Relaxed crystal structures

CmN (Fm-3m), relaxed in r2SCAN:
{"group": "Fm-3m", "cell": {"a": 5.036}, "sites": [["Cm", "4a", 0, 0, 0], ["N", "4b", 0.5, 0.5, 0.5]]}
